Relaxed surfaces of CaFe6O10 (P-1)

Miller indices refer to the conventional cell with roughly a = 10.7 Å, b = 11.1 Å, c = 9.2 Å, alpha = 106.3°, beta = 95.8°, gamma = 124.4°. A slab's termination, or an adsorbate's site, needn't be the most stable one. Unless it was free, the lattice is the bulk crystal's, which may come from another functional.

A (100) slab (8 Ca, 48 Fe and 80 O atoms), relaxed in r2SCAN+U with the first 72 atoms held:
136
Lattice="9.1173 0 0 -3.0144 10.5269 0 0 0 31.9502" pbc="T T F"
Fe 4.633 0.03 11.78
Fe -1.523 5.34 11.811
Fe 0.135 7.855 11.776
Fe 5.988 2.715 11.864
O -0.501 9.771 12.015
Fe 3.566 7.892 12.091
O 4.166 1.911 12.204
O 5.723 4.662 12.174
O -1.788 7.318 12.356
Fe -2.378 9.259 12.595
O -0.159 0.725 12.904
O 1.561 3.18 12.981
O 3.299 6.347 13.031
O 4.718 8.935 13.211
Fe 7.076 0.352 13.627
Ca 1.331 5.327 13.584
Fe 4.796 5.464 13.637
O 2.179 10.24 13.733
O 6.511 2.319 13.795
O -1.103 5.113 13.8
O 0.512 7.557 13.771
Fe 0.791 1.914 14.039
Fe -1.35 6.991 14.403
Ca 4.302 1.841 14.611
O -2.093 8.894 14.552
O 4.082 4.136 14.675
Fe 1.672 8.7 14.79
O 2.183 1.091 14.892
Fe 7.411 3.623 14.885
O 5.771 6.574 14.869
Fe 5.014 8.523 15.181
O -0.183 2.737 15.36
O 4.611 10.435 15.471
O 3.185 7.998 15.67
Fe -1.092 10.011 15.72
O 1.58 5.326 15.844
O 0.569 9.328 16.106
Fe 3.233 4.627 16.239
O -1.041 6.66 16.322
O 6.671 4.21 16.514
O 5.331 1.388 16.594
Fe 6.246 6.109 16.807
Fe 6.851 0.502 17.082
O 2.956 3.03 17.085
O 5.489 8.068 17.118
Fe 0.481 5.941 17.17
Ca 0.845 2.254 17.337
O -1.915 10.494 17.3
O 4.237 5.738 17.411
Fe 3.504 7.648 17.602
Fe 4.354 2.201 17.92
O 7.765 1.796 18.166
O 0.004 4.414 18.234
O 1.625 7.093 18.193
O 3.24 9.568 18.181
Fe 6.463 9.186 18.346
Fe 7.205 3.764 18.38
Ca 0.793 9.314 18.371
O 6.549 5.703 18.77
O 3.61 0.934 18.999
O -1.161 8.307 18.962
O 5.296 3.392 19.06
Fe 4.509 5.368 19.37
O 3.909 7.29 19.598
O 0.989 2.199 19.747
O 5.524 9.984 19.783
O 2.609 4.84 19.939
Fe -1.414 6.752 19.886
Fe 8.308 1.448 20.11
Fe 0.674 4.15 20.114
Fe 3.635 9.459 20.145
Fe 2.029 6.835 20.198
O 5.671 1.142 7.442
Fe 7.198 0.417 7.949
O 1.35 0.216 8.332
O 3.067 2.613 8.297
O 6.471 7.471 8.331
O 3.967 9.219 8.429
O 0.87 6.487 8.604
Fe 1.373 2.057 8.655
Fe 4.57 1.75 8.789
O 0.286 3.684 8.888
Fe -1.05 6.841 8.908
Ca 1.818 8.558 9.092
O 8.024 1.492 9.181
Fe 5.392 8.476 9.397
Fe 7.626 3.402 9.518
O 5.654 2.999 9.834
Fe 1.183 5.095 9.819
O 7.262 5.333 9.843
O 4.066 0.212 9.863
O -0.421 8.309 9.923
Ca 4.816 5.166 10.017
Fe -0.988 10.213 10.017
O 4.368 7.341 10.491
O 1.42 1.59 10.59
O 2.743 4.388 10.564
O 6.163 9.704 10.712
Fe 8.488 1.09 11.043
O 7.901 3.117 11.392
O 0.347 5.856 11.406
O 1.943 8.581 11.414
Fe 2.582 2.779 11.527
O 6.558 0.701 11.625
O 7.692 3.383 20.332
Fe 2.586 1.34 20.449
O 0.204 6.057 20.533
O 6.363 0.957 20.581
O 1.793 8.791 20.555
Fe 5.779 3.024 20.923
O 5.081 4.937 21.255
O 3.744 2.526 21.395
O -0.601 10.266 21.422
O 6.913 7.293 21.494
Ca -2.685 9.468 21.934
Fe 3.134 4.43 21.992
O 2.572 6.332 22.032
O 8.626 1.126 22.128
O 1.139 3.925 22.109
O 4.007 9.342 22.141
Fe 0.958 9.559 22.167
Fe 6.661 0.715 22.479
Fe 5.865 6.161 22.569
O 6.25 2.62 22.783
Ca 0.311 6.077 22.855
Fe 3.192 7.806 23.042
O 4.878 0.432 23.103
Fe 0.593 2.376 23.167
Fe 3.795 2.06 23.332
O 1.27 8.148 23.356
O 7.285 5.419 23.544
O 4.787 7.178 23.624
O 2.097 1.523 23.683
O 3.842 3.903 23.66
Fe 7.066 3.697 24.021
O -0.516 2.975 24.512

A (1-20) slab (8 Ca, 48 Fe and 80 O atoms), relaxed in r2SCAN+U with the first 55 atoms held:
136
Lattice="9.1173 0 0 -4.2133 16.8243 0 0 0 26.272" pbc="T T F"
O 1.352 6.053 11.304
Fe 6.505 8.318 11.309
O -0.687 14.486 11.275
Fe -1.064 16.502 11.299
O 2.607 1.651 11.38
Fe 0.83 8.02 11.434
O 0.426 10.041 11.417
Fe 2.367 16.195 11.378
Fe 8.313 1.951 11.748
Ca 4.804 2.535 11.721
O 2.71 8.676 11.803
O 3.777 4.56 11.931
Fe 2.305 10.703 11.886
O 4.949 0.14 11.995
O 5.52 6.976 12.046
O 1.986 12.664 11.971
O 4.29 11.239 12.237
Fe 3.815 13.219 12.424
O 6.915 2.891 12.455
Fe 0.473 13.631 12.546
O 3.519 15.227 12.564
Fe 2.253 5.15 12.744
O -2.36 9.444 12.725
O -3.292 13.894 12.706
Fe -3.577 15.882 12.802
O 0.138 0.983 13.083
O -1.076 5.428 13.224
O -1.7 16.526 13.23
O -0.63 12.413 13.347
Fe 2.047 1.707 13.359
O 0.565 7.977 13.405
O 1.513 3.616 13.547
Fe 5.264 10.174 13.511
Ca -0.405 10.167 13.641
Fe 7.192 3.945 13.922
O 2.041 10.389 13.867
O 0.98 14.888 13.928
Fe 4.633 0.041 13.977
O 3.963 1.94 13.983
Fe 2.436 8.429 14.027
Fe -2.291 12.888 13.971
O 2.856 6.427 14.072
Ca 5.29 6.671 14.255
Fe -0.362 6.637 14.398
O 3.412 13.192 14.358
O 4.325 8.86 14.497
Fe 2.863 15.079 14.547
O 6.568 0.309 14.637
O 5.539 4.432 14.561
O 6.003 11.388 14.665
O 4.745 15.846 14.818
Fe 8.468 0.944 15.083
O 8.196 2.935 15.183
O 7.258 7.357 15.191
Fe 2.638 11.677 15.165
O 7.087 2.847 7.669
O 1.487 16.547 7.837
O 2.841 13.068 7.982
Ca 7.794 0.843 8.302
Fe 4.484 0.833 8.408
O 4.657 15.636 8.405
O 1.074 1.038 8.742
Fe 5.919 3.623 8.674
O 0.209 6.092 8.7
O -0.95 9.531 8.702
Fe 2.048 11.688 8.758
Fe -0.207 7.881 8.881
O -2.21 14.379 8.928
Ca 0.237 14.502 8.951
Fe -2.803 16.102 8.993
Fe 3.646 14.243 9.142
O 2.366 4.019 9.168
O 0.359 12.16 9.16
O -0.935 16.541 9.322
O 4.811 2.309 9.397
Fe 1.927 5.764 9.411
O 1.555 8.295 9.479
O 3.679 6.686 9.631
Fe 1.67 2.498 9.887
O 3.092 10.663 9.898
O 6.138 4.85 10.024
Fe 3.382 8.547 10.018
Fe -0.673 10.815 9.967
O 2.177 14.906 10.082
O 5.246 9.275 10.188
Fe 5.068 11.16 10.424
O 4.613 13.173 10.422
O -2.24 11.781 10.507
O 7.481 0.758 10.6
O 0.118 3.129 10.696
O -0.97 7.606 10.714
Fe -2.528 13.751 10.734
Ca -0.85 5.21 10.827
Fe 4.744 5.749 10.875
O -3.008 15.873 10.955
O -2.111 14.087 15.334
O 1.415 1.567 15.375
Fe 4.497 3.153 15.394
Fe 1.158 3.581 15.535
O 0.642 5.536 15.587
O -0.626 10.06 15.901
O 2.994 4.101 15.987
O 2.146 8.142 15.951
O -0.033 16.744 15.964
Fe 2.661 6.071 16.068
O 1.439 12.513 16.329
Ca -0.11 14.303 16.295
Fe -3.462 14.925 16.253
Fe 6.082 0.388 16.543
Fe 2.512 0.554 16.466
O 4.474 6.789 16.468
O 3.63 10.796 16.536
Fe -1.529 8.596 16.592
Fe 4.215 8.812 16.6
O 2.182 15.212 16.644
O 5.619 2.285 16.67
O 7.868 0.996 16.943
Ca 5.949 11.649 16.919
O 4.653 13.614 17.047
Fe 7.689 2.968 17.064
Fe 6.046 6.01 17.064
O 5.959 9.277 17.129
Fe 0.076 11.293 17.116
O -2.487 16.064 17.325
O 0.401 3.557 17.353
Fe 0.086 5.536 17.523
O -1.151 12.538 17.488
Fe 2.867 13.578 17.467
O 7.32 4.817 17.586
O -0.431 7.468 17.667
Fe 1.479 8.16 17.76
O 1.832 6.227 17.864
O 0.97 10.059 18.212
O 3.269 8.851 18.331
Fe 2.744 10.668 18.347
O 2.779 12.418 18.852

A (001) slab (8 Ca, 48 Fe and 80 O atoms), relaxed in r2SCAN+U with the first 68 atoms held:
136
Lattice="10.1045 0 0 4.6316 9.4842 0 0 0 31.377" pbc="T T F"
Fe 2.384 3.254 11.729
O 5.957 6.333 11.743
Fe 4.75 7.961 11.719
O 8.853 0.129 11.826
O 11.14 4.879 11.816
Fe 5.434 1.859 11.889
O 3.56 1.682 11.95
Fe 7.4 4.671 12.228
Fe 9.307 7.619 12.549
O 11.18 7.812 12.523
O 3.61 4.617 12.637
O 5.886 9.353 12.601
Fe 9.979 1.537 12.712
O 8.76 3.176 12.671
Fe 12.362 6.252 12.721
O 8.784 5.855 13.16
O 6.498 1.326 13.396
O 11.332 2.814 13.475
O 13.697 7.569 13.491
Fe 12.328 9.14 13.464
Fe 10.143 4.476 13.61
O 8.741 8.759 13.857
O 6.575 4.212 13.984
Fe 6.934 8.94 14.129
Fe 4.697 4.313 14.196
O 8.974 0.986 14.387
Fe 7.747 2.606 14.395
O 11.47 5.707 14.393
O 6.276 7.4 14.842
O 4.078 2.739 14.896
Fe 2.255 2.485 15.04
Fe 4.488 7.289 15.164
Ca 5.14 0.732 15.274
O 9.123 3.851 15.271
O 11.721 8.677 15.344
O 2.125 0.709 15.448
Ca 7.739 5.788 15.378
O 4.262 5.512 15.52
Fe 11.28 6.879 15.856
O 7.049 1.941 16.128
O 9.505 6.887 16.296
Fe 8.271 0.38 16.462
O 11.749 3.419 16.5
O 4.097 8.378 16.658
Fe 9.975 3.442 16.943
O 4.421 0.128 17.333
O 6.928 4.813 17.279
Ca 3.418 4.529 17.393
Ca 1.369 0.114 17.499
O 9.532 1.639 17.488
O 12.146 6.463 17.518
Fe 6.677 3.039 17.641
Fe 8.898 7.838 17.747
O 7.075 7.6 17.919
O 4.889 2.932 17.967
O 9.821 4.614 18.413
Fe 13.535 7.68 18.433
O 12.281 9.355 18.361
Fe 6.481 6.01 18.603
Fe 4.224 1.379 18.651
O 4.584 6.101 18.795
O 2.416 1.548 18.927
Fe 11.147 5.869 19.203
Fe 8.968 1.203 19.347
O 7.575 2.765 19.312
O 9.924 7.516 19.315
O 4.657 8.994 19.396
O 2.407 4.441 19.642
O 4.541 3.075 7.742
O 2.987 6.088 7.825
O 1.448 1.438 7.921
Fe 4.152 4.838 8.218
O 7.62 7.64 8.336
Fe 6.574 9.142 8.455
Fe 3.061 2.402 8.627
O 10.644 3.965 8.933
O 12.2 8.75 8.915
Fe 10.318 2.232 9.198
Ca 6.69 3.297 9.222
O 5.629 5.424 9.217
Ca 9.725 8.672 9.213
O 8.512 1.997 9.306
Fe 12.418 6.974 9.268
O 3.368 0.7 9.376
O 10.621 6.708 9.65
O 3.317 3.817 9.982
Fe 7.048 6.729 9.973
O 5.726 8.551 10.05
Fe 7.876 0.505 10.195
Fe 10.048 5.087 10.22
O 6.081 1.048 10.36
O 8.116 5.124 10.379
O 1.104 1.921 10.91
O 3.394 6.708 10.891
Fe 4.625 5.09 11.001
O 8.242 8.083 11.043
Fe 2.503 0.302 11.131
O 5.937 3.612 11.372
O 5.325 0.919 20.107
Fe 8.91 4.114 20.087
O 7.586 5.688 20.114
O 12.493 7.179 20.076
Fe 11.234 8.807 20.082
Fe 1.866 2.709 20.244
O 10.094 2.49 20.314
Fe 3.809 5.517 20.53
O 5.168 4.026 20.844
Fe 5.69 8.478 20.943
O 7.82 0.655 21.007
Fe 6.385 2.334 20.972
O 10.183 5.414 20.977
O 7.537 8.655 20.955
Fe 8.689 7.067 21.149
O 5.224 6.688 21.421
O 2.842 2.291 21.828
O 7.773 3.586 21.816
O 10.096 8.384 21.854
Fe 6.567 5.284 22.014
Fe 4.083 0.494 22.056
O 2.969 5.171 22.302
O 4.919 9.228 22.494
O 5.426 1.949 22.571
Fe 4.32 3.513 22.554
Fe 11.205 5.163 22.585
Fe 8.615 0.331 22.706
O 8.008 6.255 22.7
Fe 8.868 3.36 23.291
O 10.669 3.543 23.293
Ca 4.172 6.79 23.416
Ca 1.51 1.394 23.505
O 5.371 4.808 23.466
Fe 10.751 8.005 23.551
O 12.537 8.38 23.629
O 3.39 0.267 23.694
O 8.83 1.686 23.917
O 10.788 6.29 23.956

A (010) slab (8 Ca, 48 Fe and 80 O atoms), relaxed in r2SCAN+U with the first 68 atoms held:
136
Lattice="9.1173 0 0 0.9448 10.5124 0 0 0 31.4206" pbc="T T F"
Fe 1.581 9.124 11.718
Fe 1.088 3.864 11.788
O 8.677 8.437 11.837
O 3.458 9.895 11.77
O 8.196 3.159 11.862
Fe 4.44 3.474 11.876
O 2.918 4.584 11.93
Fe 4.633 0.048 12.251
O 7.145 5.917 12.593
Fe 5.631 7.043 12.613
O 1.866 7.35 12.621
O 6.568 0.608 12.691
O 1.391 2.061 12.663
Fe 8.973 6.624 12.711
Fe 8.468 1.381 12.763
O 6.138 8.819 13.189
O 5.584 3.365 13.413
Fe 7.463 4.172 13.493
O 9.448 4.812 13.531
O 9.903 10.093 13.487
Fe 8.021 9.292 13.631
O 4.528 6.381 13.913
O 4.166 0.859 14
Fe 2.545 1.815 14.174
Fe 2.867 7.104 14.219
Fe 5.988 1.618 14.431
O 7.868 2.371 14.426
O 8.57 7.56 14.403
O 2.798 3.495 14.845
O 3.128 8.74 14.988
Fe 1.736 9.918 15.121
Fe 1.305 4.52 15.166
Ca 4.753 4.578 15.282
O 7.455 10.358 15.293
O 7.199 4.883 15.368
Ca 5.247 9.42 15.411
O 1.561 1.016 15.48
O 2.044 6.146 15.565
Fe 7.796 6.645 15.856
O 5.723 2.559 16.163
O 6.276 7.572 16.261
Fe 7.594 3.26 16.479
O 9.88 9.373 16.579
O 0.366 3.867 16.674
Fe 8.356 10.289 16.991
O 4.082 0.256 17.27
O 4.555 5.389 17.367
Ca 1.79 7.511 17.401
O 8.014 1.544 17.511
Ca 1.331 1.847 17.549
O 8.71 6.574 17.543
Fe 4.796 1.888 17.69
Fe 5.299 7.016 17.713
O 3.901 8.184 17.862
O 3.299 2.906 18.021
O 7.329 4.033 18.379
Fe 9.253 4.821 18.452
O 7.616 9.355 18.45
Fe 4.178 9.827 18.612
Fe 3.566 4.593 18.672
O 1.934 5.566 18.826
O 1.58 0.054 18.926
Fe 8.15 7.604 19.233
O 5.771 1.588 19.321
Fe 7.767 2.212 19.367
O 0.512 3.058 19.431
O 6.241 6.839 19.353
O 0.949 8.116 19.66
O 0.211 1.125 7.717
O 3.065 2.937 7.811
O 1.123 5.882 8.047
Fe 1.809 1.626 8.224
O 4.186 7.915 8.348
Fe 2.503 7.183 8.483
Fe 2.11 4.269 8.685
O 7.7 4.523 8.94
O 8.643 9.391 8.907
Fe 8.352 0.522 9.144
O 2.712 0.333 9.247
Ca 4.737 1.561 9.242
Ca 5.509 5.933 9.237
Fe 8.754 5.95 9.32
O 6.926 1.661 9.431
O 3.25 5.571 9.39
O 7.347 7.092 9.622
O 1.477 2.932 9.973
Fe 4.188 8.985 9.993
O 2.171 8.106 10.104
Fe 7.225 3.299 10.196
Fe 7.609 8.795 10.246
O 5.42 3.843 10.355
O 5.934 9.769 10.412
O 0.139 0.406 10.913
O 0.66 5.633 10.938
Fe 2.013 1.128 11.027
O 4.557 7.193 11.06
Fe 2.731 6.334 11.164
O 3.91 1.722 11.386
Fe 6.703 5.027 20.069
O 8.623 5.793 20.091
Fe 7.143 10.315 20.141
O 4.741 4.317 20.157
O 5.233 9.635 20.156
Fe 1.402 9.875 20.234
O 8.071 0.513 20.34
Fe 1.523 6.461 20.574
Fe 1.72 2.92 20.941
O 3.479 7.032 20.859
O 7.1 3.243 20.987
Fe 5.482 7.895 21.036
O 7.515 8.496 21.045
O 3.279 1.921 21.114
Fe 5.066 2.658 21.283
O 2.215 4.696 21.451
O 5.981 6.09 21.682
O 2.358 9.694 21.856
O 5.511 0.76 21.985
Fe 4.058 5.302 21.95
Fe 3.461 0.148 22.175
O 0.686 2.536 22.428
O 0.965 7.135 22.358
Fe 8.017 2.991 22.647
Fe 3.029 7.932 22.555
O 4.767 8.707 22.599
Fe 8.385 7.96 22.71
O 5.147 3.931 22.832
Fe 6.564 5.483 23.381
Fe 6.563 0.354 23.451
O 8.179 4.599 23.502
Ca 1.291 5.155 23.459
O 3.323 6.267 23.456
O 8.773 9.589 23.531
Ca 0.671 0.535 23.565
O 2.837 0.629 23.769
O 7.603 1.73 23.93
O 7.276 7.083 23.857
